Relaxed structures: amorphous Si28Sb9Te63

A learned potential made each cell by melting and quenching, and DFT then relaxed it at 0 K.

A cell of the glass, with its volume free (Sb8Si28Te62), relaxed in r2SCAN+rVV10:
98
Lattice="15.1505 0 0 0 15.1505 0 0 0 15.1505" pbc="T T T"
Si 12.843 6.323 0.118
Te 10.044 0.524 0.205
Si 14.177 0.086 0.51
Te 7.56 7.007 0.462
Te 11.1 4.561 0.607
Si 14.547 12.899 0.585
Te 7.06 2.732 0.688
Si 2.71 13.448 0.706
Te 0.111 6.038 0.848
Te 11.594 8.342 0.956
Si 2.676 0.62 1.08
Te 12.353 11.818 1.209
Si 4.854 12.766 1.292
Si 9.864 6.587 1.504
Si 12.089 0.372 1.603
Te 4.875 10.282 1.57
Te 3.091 4.355 1.803
Te 0.488 1.477 1.982
Te 1.171 12.13 2.199
Te 8.829 9.956 2.35
Si 5.189 3.06 2.357
Si 4.136 1.036 2.926
Si 11.978 13.609 2.935
Te 12.069 2.308 3.202
Te 5.463 14.032 3.42
Sb 6.529 10.502 3.958
Te 9.735 13.175 4.01
Te 9.742 6.471 4.072
Te 6.112 4.485 4.206
Te 13.067 5.601 4.232
Si 9.938 9.004 4.44
Te 0.466 4.467 4.548
Sb 4.003 6.431 4.535
Te 0.872 8.695 4.627
Te 13.771 13.819 4.7
Te 12.349 9.729 4.856
Te 2.845 1.719 4.956
Si 12.373 0.704 5.138
Te 8.439 1.691 5.166
Si 13.801 7.72 5.338
Te 6.048 8.214 5.618
Si 10.23 15.062 5.6
Te 3.035 11.416 5.899
Te 8.686 10.072 6.299
Te 6.512 0.473 6.758
Te 13.208 2.166 6.984
Sb 4.826 2.826 7.072
Te 7.646 5.688 7.055
Sb 0.771 4.792 7.322
Te 3.328 6.025 7.255
Sb 1.528 9.419 7.316
Te 5.218 11.652 7.597
Sb 2.197 14.458 7.673
Te 14.228 7.058 7.816
Te 14.236 10.901 7.916
Te 9.987 7.412 8.035
Te 10.325 14.392 8.029
Te 9.168 3.198 8.235
Si 11.211 1.579 8.407
Te 3.016 1.689 8.951
Si 3.739 12.907 9.23
Si 10.382 5.222 9.302
Si 6.88 5.748 9.512
Te 8.162 11.336 9.623
Te 0.151 14.519 9.614
Te 12.777 4.542 9.655
Te 5.596 7.916 9.741
Si 0.113 12.05 9.892
Te 5.558 3.724 9.953
Te 11.364 8.88 10.126
Te 2.384 10.984 10.302
Te 11.808 2.147 10.79
Si 8.786 5.754 10.949
Si 7.195 9.427 10.948
Te 5.018 14.293 10.926
Te 9.36 14.851 11.595
Te 1.545 6.255 11.848
Si 8.38 12.555 11.84
Te 9.34 8.118 11.938
Te 13.671 11.812 11.872
Sb 14.739 8.289 12.058
Si 6.176 12.682 12.548
Te 8.628 3.975 12.708
Te 12.709 6.42 12.78
Te 5.611 10.23 12.762
Te 14.529 0.618 13.228
Te 14.02 3.373 13.308
Te 4.74 5.581 13.418
Te 2.365 12.91 13.388
Te 9.752 11.41 13.607
Sb 11.206 13.865 13.562
Si 0.161 11.758 13.825
Si 0.929 4.856 13.871
Te 3.408 1.547 13.956
Si 6.965 4.836 14.439
Si 3.065 3.975 14.491
Te 0.377 9.344 14.573
Te 6.417 13.856 14.773

A cell of the glass, with its volume free (Sb10Si28Te64), relaxed in r2SCAN+rVV10:
102
Lattice="15.3361 0 0 0 15.3361 0 0 0 15.3361" pbc="T T T"
Te 7.776 11.078 0.067
Te 4.152 9.023 0.165
Te 1.222 14.769 0.256
Te 7.505 7.128 0.608
Te 11.473 7.207 0.605
Si 14.392 2.964 0.749
Te 10.799 4.25 0.829
Si 1.087 1.831 1.094
Sb 5.528 12.051 1.482
Si 2.149 9.109 1.646
Te 11.931 10.028 1.559
Te 4.822 4.352 1.721
Si 13.709 6.632 1.713
Te 10.557 0.014 1.771
Si 5.624 8.069 2.026
Si 14.248 8.964 2.004
Si 12.695 3.328 2.337
Te 1.861 6.962 2.915
Si 4.308 6.434 3.14
Te 6.77 13.973 3.114
Sb 7.666 3.884 3.209
Si 5.911 10.079 3.174
Sb 2.11 11.212 3.2
Te 2.21 2.141 3.326
Te 14.43 14.515 3.31
Si 11.43 1.659 3.466
Te 13.653 5.164 3.787
Te 8.365 10.023 3.772
Te 15.076 10.007 4.194
Te 10.252 6.752 4.341
Te 10.784 12.89 4.312
Te 5.849 2.094 4.368
Si 8.26 12.458 4.455
Si 0.748 0.551 4.667
Si 12.863 0.415 4.883
Te 7.338 6.207 4.861
Te 9.904 2.984 5.018
Te 4.095 10.128 4.952
Te 4.493 5.73 5.475
Te 2.611 14.642 5.856
Te 14.507 1.844 6.173
Sb 7.669 1.182 6.348
Si 11.749 14.212 6.281
Si 10.642 6.897 6.794
Te 7.465 12.297 6.807
Te 12.598 8.54 6.905
Sb 9.629 10.467 7.015
Te 0.916 6.427 7.216
Te 13.134 12.622 7.713
Te 2.962 3.025 7.948
Te 8.579 7.972 7.884
Te 1.192 10.165 7.876
Te 7.329 3.508 7.955
Te 11.288 4.782 8.126
Te 10.391 15.255 8.15
Te 1.415 14.48 8.344
Te 5.738 15.271 8.345
Si 14.213 7.334 8.432
Si 5.259 2.327 8.774
Te 4.531 6.758 9.204
Te 4.491 11.869 9.183
Si 1.947 12.163 9.234
Si 11.337 13.226 9.398
Si 2.027 6.185 9.501
Si 13.174 5.61 9.642
Si 15.15 9.046 9.694
Te 9.662 11.327 9.717
Te 14.433 3.397 9.772
Sb 1.792 3.786 10.444
Sb 11.183 8.856 10.669
Te 13.59 10.467 11.023
Sb 4.029 9.871 11.147
Si 5.37 5.527 11.214
Te 9.06 1.503 11.35
Te 5.044 2.908 11.328
Te 7.896 5.679 11.288
Te 1.054 7.596 11.354
Te 1.059 11.931 11.523
Sb 4.836 14.242 11.471
Te 2.217 0.23 11.566
Te 6.802 9.398 11.684
Te 12.08 13.965 11.687
Te 10.868 3.813 11.888
Te 12.577 6.356 11.991
Te 7.842 13.452 12.047
Si 7.517 3.314 12.083
Si 6.742 11.479 13.107
Te 10.229 9.717 13.187
Te 4.166 11.947 13.164
Te 4.193 6.257 13.304
Sb 10.45 12.567 13.639
Si 2.81 0.595 13.962
Te 5.242 -0.002 14.144
Te 13.582 1.608 14.136
Si 11.326 2.681 14.148
Te 9.657 0.794 14.436
Te 2.363 3.007 14.583
Te 7.321 3.317 14.595
Si 5.932 5.395 15.01
Te 15.006 5.324 15.284
Te 0.292 9.552 15.326
Te 12.903 12.07 15.314

A cell of the glass, with its volume free (Sb8Si28Te62), relaxed in r2SCAN+rVV10:
98
Lattice="15.1616 0 0 0 15.1616 0 0 0 15.1616" pbc="T T T"
Si 8.579 13.833 0.373
Si 2.708 3.387 0.52
Si 9.41 4.645 0.573
Te 6.249 14.685 0.588
Te 14.995 11.926 0.728
Te 2.917 9.4 0.926
Te 0.544 4.521 1.057
Te 8.894 7.06 1.146
Te 12.381 2.067 1.331
Te 0.326 0.245 1.363
Te 7.458 3.389 1.555
Te 12.494 12.657 1.844
Te 5.679 10.439 1.895
Si 11.25 4.196 1.995
Te 3.103 13.18 2.05
Si 14.71 2.498 2.186
Te 3.992 2.467 2.548
Te 9.664 14.52 2.594
Te 12.761 6.089 2.751
Si 2.928 8.536 3.303
Sb 7.796 5.579 3.388
Te 4.453 6.465 3.388
Si 1.589 14.596 3.406
Te 9.254 10.671 3.618
Si 4.592 11.857 3.606
Te 14.564 9.593 3.665
Si 2.29 1.521 4.225
Te 0.908 7.36 4.239
Te 10.12 3.756 4.277
Si 8.503 12.997 4.252
Te 0.155 2.785 4.622
Te 6.074 13.632 4.66
Si 3.203 10.344 4.798
Si 11.661 5.705 5.012
Te 7.169 9.593 5.085
Si 0.926 10.941 5.204
Te 0.308 13.414 5.24
Te 6.052 3.405 5.468
Te 9.736 7.131 5.675
Sb 5.012 6.013 6.147
Si 9.394 13.516 6.371
Te 8.7 0.795 6.489
Te 3.156 0.904 6.505
Sb 11.103 9.489 6.507
Te 11.833 12.826 6.519
Te 13.537 5.499 6.676
Te 4.224 9.269 6.846
Te 12.731 1.593 7.029
Si 8.564 9.988 7.176
Te 2.579 5.158 7.338
Te 0.064 10.106 7.421
Si 3.559 2.934 8.012
Si 10.45 1.726 8.098
Te 6.08 3.156 8.24
Te 8.111 12.269 8.172
Si 12.513 14.562 8.291
Te 7.643 8.166 8.682
Te 9.643 4.034 8.787
Si 12.845 6.372 8.976
Sb 2.362 9.801 8.965
Te 11.726 8.615 9.177
Te 14.777 13.879 9.191
Te 3.345 12.417 9.287
Te 10.674 0.005 9.93
Te 2.369 1.905 10.009
Te 15.147 6.529 10.008
Si 11.638 4.751 10.217
Te 7.295 10.035 10.668
Te 5.867 5.666 10.881
Te 13.087 2.837 10.968
Te 11.515 12.048 11.101
Si 13.933 12.8 11.325
Sb 4.737 9.389 11.555
Si 4.476 12.05 11.552
Te 6.75 13.202 11.687
Te 0.324 10.892 11.968
Si 3.619 2.709 12.077
Sb 14.837 4.69 12.138
Sb 3.377 5.299 12.158
Si 10.893 5.62 12.298
Te 9.43 7.663 12.299
Te 5.981 1.912 12.442
Te 13.7 14.615 13.076
Te 3.216 13.589 13.152
Sb 7.172 6.307 13.337
Si 11.529 13.39 13.288
Si 5.504 14.705 13.301
Te 9.55 3.749 13.364
Te 12.934 6.114 13.687
Te 9.789 0.004 13.768
Te 2.157 1.673 13.865
Te 5.825 8.712 14.037
Te 12.092 9.482 14.242
Si 14.535 10.094 14.239
Te 0.731 8.047 14.667
Te 4.064 5.392 14.91
Si 11.336 11.768 14.948
Te 8.844 11.391 14.973

A cell of the glass, with its volume free (Sb10Si28Te64), relaxed in r2SCAN+rVV10:
102
Lattice="15.4017 0 0 0 15.4017 0 0 0 15.4017" pbc="T T T"
Si 11.318 7.571 0.013
Sb 0.549 14.995 0.053
Te 5.62 3.563 0.242
Te 14.083 11.402 0.375
Si 15.013 7.581 0.641
Si 1.145 10.878 0.612
Si 10.115 5.666 0.656
Si 6.104 6 0.913
Te 6.738 10.975 1.017
Te 6.347 15.376 1.042
Sb 7.898 2.336 1.286
Sb 2.555 4.526 1.566
Te 11.482 3.865 1.696
Si 13.983 9.315 1.824
Si 10.713 14.825 1.912
Te 0.021 5.682 2.218
Te 11.56 8.817 2.216
Te 10.363 12.349 2.238
Te 8.235 6.4 2.255
Te 4.239 6.595 2.499
Te 13.132 15.247 2.467
Si 7.89 12.325 2.822
Si 1.532 11.109 2.907
Si 7.218 14.566 3.242
Te 3.913 10.655 3.463
Te 9.285 0.616 3.677
Te 3.126 1.858 3.663
Te 0.999 13.458 3.665
Sb 13.659 12.844 3.931
Te 15.258 9.547 4
Sb 10.331 4.428 4.363
Te 12.282 6.438 4.914
Te 7.039 11.064 4.905
Sb 0.679 1.428 5.05
Te 6.669 3.236 5.068
Te 8.764 8.955 5.073
Te 5.714 14.501 5.281
Te 0.288 4.216 5.399
Si 4.858 1.512 5.489
Te 11.981 2.403 5.504
Si 13.261 4.469 6.118
Te 3.249 10.374 6.197
Te 13.533 13.968 6.572
Te 12.315 9.895 6.677
Te 5.794 6.895 7.03
Si 9.817 10.023 7.107
Te 1.814 0.193 7.328
Si 7.85 3.138 7.326
Te 9.334 5.155 7.318
Te 9.629 12.574 7.282
Te 0.418 7.716 7.35
Si 5.445 9.499 7.371
Si 3.668 1.868 7.505
Si 12.163 12.189 7.689
Te 2.846 4.231 7.785
Te 0.168 10.425 7.947
Te 8.942 0.922 7.96
Si 13.283 4.697 8.431
Te 6.056 12.736 8.678
Te 14.552 2.575 8.783
Si 4.923 5.317 8.767
Si 6.305 3.435 9.019
Si 14.462 6.621 9.206
Te 8.733 9.19 9.243
Te 3.77 9.382 9.398
Te 5.007 1.328 9.552
Te 11.16 4.495 9.781
Si 14.223 10.229 10.083
Sb 8.339 11.853 10.128
Te 12.741 8.173 10.193
Te 12.739 12.295 10.181
Si 4.613 11.551 10.334
Si 8.717 1.236 10.454
Te 0.762 5.838 10.871
Te 2.939 13.358 10.926
Te 7.845 3.62 10.989
Si 14.959 3.603 11.028
Te 4.771 6.348 11.096
Te 10.98 0.452 11.214
Te 1.383 1.974 11.596
Te 0.35 10.018 12.103
Te 6.309 10.65 12.11
Te 7.279 15.308 12.137
Te 12.806 3.833 12.221
Si 1.254 12.347 12.55
Sb 4.774 3.968 12.661
Sb 8.107 6.982 12.754
Te 14.853 14.059 12.957
Si 9.62 14.846 13.094
Te 9.806 12.379 13.554
Te 9.894 8.892 13.804
Te 9.243 4.697 13.941
Si 1.478 2.55 14.003
Te 2.344 4.968 14.056
Te 13.444 7.101 14.147
Sb 7.061 12.64 14.174
Te 5.844 7.585 14.406
Te 2.717 12.294 14.653
Te 3.072 0.809 14.82
Te 10.695 0.662 15.045
Te 1.782 8.572 15.251
Te 14.82 2.222 15.38

A cell of the glass, with its volume free (Sb8Si28Te62), relaxed in r2SCAN+rVV10:
98
Lattice="15.1172 0 0 0 15.1172 0 0 0 15.1172" pbc="T T T"
Te 8.726 4.862 0.085
Te 14.664 1.83 0.205
Si 13.847 8.539 0.162
Si 2.772 9.551 0.186
Te 1.121 7.624 0.47
Te 2.514 14.162 0.724
Te 10.498 12.218 0.855
Sb 11.86 14.728 0.958
Si 10.387 6.454 1.115
Te 0.26 12.538 1.11
Sb 6.311 5.84 1.517
Te 9.076 8.593 1.497
Sb 6.022 10.57 1.541
Te 2.621 2.955 1.671
Te 10.047 1.367 2.137
Te 3.299 10.952 2.246
Te 5.889 0.765 2.256
Te 13.145 9.463 2.379
Sb 5.078 3.403 2.89
Te 14.543 5.249 2.966
Te 3.601 6.595 3.058
Te 11.132 5.305 3.247
Si 1.919 4.817 3.316
Te 13.117 13.692 3.308
Si 8.274 8.006 3.829
Si 13.994 7.6 3.921
Te 8.048 13.129 3.88
Te 6.2 9.417 4.1
Si 9.59 0.029 4.211
Te 7.515 5.65 4.151
Te 0.741 1.301 4.296
Si 6.532 15.071 4.551
Si 11.905 7.054 4.912
Te 1.047 8.408 4.994
Te 1.23 12.636 5.088
Si 1.954 3.351 5.204
Te 10.107 8.804 5.363
Te 11.691 14.67 5.493
Te 4.438 2.908 5.644
Te 8.166 1.474 5.734
Te 5.088 13.647 6.036
Si 1.213 14.881 6.212
Sb 13.161 3.572 6.283
Te 13.017 10.391 6.295
Te 3.887 6.737 6.963
Si 0.138 9.555 7.054
Te 0.686 4.203 7.232
Te 12.069 5.997 7.185
Si 1.336 11.521 7.336
Te 3.365 0.053 7.542
Te 7.744 4.876 7.514
Te 3.65 10.721 7.851
Te 9.788 12.045 7.854
Te 14.524 15.078 7.949
Te 7.008 9.042 8.032
Te 11.335 2.12 8.126
Si 5.545 5.634 8.489
Si 11.911 10.815 8.508
Si 3.024 8.402 8.742
Si 0.293 12.945 8.936
Te 0.527 8.175 9.138
Si 8.881 10.144 9.287
Te 4.411 3.776 9.75
Si 6.241 7.399 9.826
Te 10.98 8.826 9.764
Te 7.23 0.66 9.949
Si 8.316 4.474 9.934
Si 10.449 3.444 10.106
Te 13.586 11.711 10.168
Te 5.881 12.087 10.613
Si 6.621 3.003 10.713
Te 1.912 13.568 10.8
Sb 14.392 3.362 10.936
Te 12.132 5.111 10.868
Te 4.127 8.117 11.007
Si 8.18 11.258 11.194
Te 8.088 6.616 11.363
Te 10.05 12.902 11.56
Te 0.605 5.666 11.826
Te 9.829 1.75 11.978
Te 13.093 14.876 12.048
Sb 5.767 14.489 12.054
Te 2.369 1.901 12.478
Si 0.2 13.884 12.674
Si 13.494 2.076 13.089
Te 2.466 10.86 13.164
Te 6.356 2.863 13.257
Te 8.296 10.049 13.406
Te 13.383 10.223 13.465
Te 4.778 5.081 13.625
Si 0.209 11.799 13.799
Sb 1.977 4.327 13.937
Si 9.156 12.391 13.876
Te 11.319 2.917 14
Si 1.217 0.352 14.12
Te 7.397 14.157 14.336
Te 12.248 6.704 14.486
Te 5.064 8.525 14.886

A cell of the glass, with its volume free (Sb10Si28Te64), relaxed in r2SCAN+rVV10:
102
Lattice="15.4201 0 0 0 15.4201 0 0 0 15.4201" pbc="T T T"
Sb 13.708 3.771 0.116
Te 11.996 9.35 0.19
Te 6.905 5.414 0.326
Si 9.069 6.66 0.481
Te 1.263 10.609 0.581
Si 12.41 0.53 0.879
Si 5.136 8.982 0.895
Te 0.857 2.9 1.104
Si 12.105 6.927 1.175
Sb 13.921 11.366 1.247
Si 8.494 15.168 1.201
Te 10.784 14.155 1.523
Te 14.582 14.779 1.5
Te 3.024 14.127 1.765
Te 14.358 6.293 1.853
Te 7.266 13.072 1.89
Te 4.132 2.333 2.118
Te 3.254 7.834 2.164
Te 12.255 2.512 2.486
Te 8.177 1.692 2.766
Te 10.156 6.849 2.78
Te 6.853 9.041 2.809
Si 5.292 14.211 2.935
Sb 14.935 1.613 3.262
Si 5.841 1.067 3.491
Sb 3.125 4.603 3.472
Si 5.044 7.747 3.992
Si 2.478 13.048 3.983
Te 0.926 11.037 4.087
Te 12.486 9.252 4.521
Te 4.82 12.483 4.709
Te 5.523 5.41 4.787
Te 0.938 7.324 4.97
Te 12.493 13.226 5.269
Te 1.47 14.953 5.295
Te 13.194 4.957 5.529
Te 1.73 3.292 5.608
Te 5.531 1.848 5.867
Te 4.548 9.144 6.047
Si 0.212 5.228 6.164
Si 13.18 10.991 6.226
Te 8.804 8.066 6.371
Si 0.097 11.373 6.453
Te 13.212 1.457 6.58
Te 9.609 3.554 6.624
Si 11.327 8.361 6.599
Te 9.31 15.066 6.712
Si 2.389 8.152 6.854
Si 0.274 13.658 7.102
Si 13.477 14.465 7.236
Si 12.316 6.366 7.44
Si 7.008 0.493 7.464
Si 10.81 1.542 7.513
Te 5.774 13.78 7.928
Te 1.501 10.127 8.134
Te 11.691 10.314 8.168
Si 10.488 5.177 8.33
Si 0.397 5.51 8.48
Si 8.83 6.785 8.551
Te 2.731 6.445 8.696
Te 1.977 13.807 8.945
Te 6.568 5.854 9.013
Te 14.05 7.215 9.075
Te 0.291 3.153 9.414
Te 6.806 10.347 9.408
Te 12.28 13.978 9.399
Te 7.147 1.864 9.576
Te 11.116 1.499 10.044
Sb 4.514 1.221 10.442
Te 14.409 11.239 10.54
Te 10.704 4.266 10.643
Sb 8.692 13.883 10.692
Te 9.59 7.805 10.761
Sb 5.75 14.008 10.761
Te 4.728 11.348 10.91
Si 0.438 13.298 10.877
Te 14.351 15.319 11.142
Te 8.693 11.139 11.244
Sb 7.576 5.99 11.673
Si 1.157 3.434 11.785
Te 3.366 4.731 11.854
Te 1.813 8.613 12.218
Te 5.513 7.784 12.365
Te 1.301 1.154 12.768
Te 2.09 12.887 12.777
Te 14.838 5.04 12.854
Si 14.3 10.866 12.99
Te 13.202 8.58 13.217
Sb 4.974 1.866 13.26
Te 9.67 13.943 13.342
Te 7.822 2.319 13.359
Si 1.111 10.665 13.513
Te 12.371 1.533 14.044
Te 5.517 14.61 14.187
Si 7.915 0.024 14.343
Te 13.18 12.675 14.276
Sb 0.896 6.989 14.398
Te 3.183 5.247 14.57
Te 11.055 5.581 14.687
Te 8.534 8.845 14.747
Si 6.267 7.679 14.755
Te 4.458 10.968 15.111
